Relaxed surfaces of GaAuF8 (P-1)

Miller indices refer to the conventional cell with roughly a = 5.0 Å, b = 5.2 Å, c = 11.2 Å, alpha = 102.0°, beta = 87.5°, gamma = 89.3°. A slab's termination, or an adsorbate's site, needn't be the most stable one. Unless it was free, the lattice is the bulk crystal's, which may come from another functional.

A (001) slab (2 Au, 16 F and 2 Ga atoms), relaxed in r2SCAN+rVV10:
20
Lattice="4.9753 0 0 0.0116 5.1016 0 0 0 23.1862" pbc="T T F"
F 4.455 2.57 7.098
F 3.014 4.801 7.102
F 2.155 2.584 8.414
Au 3.718 3.673 8.403
F 0.307 4.756 8.489
F 4.459 2.408 9.757
F 2.95 4.92 9.763
F 0.874 0.708 11.203
F 1.526 3.252 11.259
Ga 4.93 2.287 11.593
Ga 2.448 4.838 11.593
F 3.358 1.322 11.927
F 4.01 3.867 11.983
F 0.425 2.166 13.429
F 1.946 4.756 13.423
F 4.588 4.921 14.698
Au 1.166 0.901 14.784
F 2.729 1.991 14.772
F 0.429 2.004 16.088
F 1.882 4.875 16.085

A (001) slab (4 Au, 32 F and 4 Ga atoms), relaxed in r2SCAN+rVV10 with the first 26 atoms held:
40
Lattice="4.9753 0 0 0.0116 5.1016 0 0 0 33.6128" pbc="T T F"
F 0.875 0.709 11.204
F 1.525 3.253 11.253
Ga 4.93 2.287 11.593
Ga 2.448 4.838 11.593
F 3.359 1.321 11.933
F 4.009 3.866 11.982
F 0.431 2.173 13.428
F 1.941 4.747 13.421
F 2.74 1.987 14.747
F 4.59 4.929 14.695
Au 1.174 0.903 14.777
F 0.45 2.025 16.076
F 1.889 4.862 16.067
F 2.949 2 17.546
F 4.388 4.837 17.537
Au 3.653 0.857 18.836
F 0.248 1.933 18.917
F 2.098 4.875 18.866
F 2.897 2.115 20.192
F 4.407 4.689 20.185
F 0.829 2.996 21.631
F 1.468 0.439 21.68
Ga 2.391 2.024 22.02
Ga 4.884 4.575 22.02
F 3.952 1.052 22.409
F 3.313 3.608 22.36
F 4.455 2.57 7.098
F 3.014 4.801 7.102
F 2.155 2.584 8.414
Au 3.718 3.673 8.403
F 0.307 4.756 8.489
F 4.459 2.408 9.757
F 2.95 4.92 9.763
F 1.889 1.941 23.85
F 0.38 4.454 23.856
F 4.531 2.106 25.124
Au 1.121 3.189 25.21
F 2.683 4.278 25.199
F 1.825 2.061 26.511
F 0.384 4.291 26.515
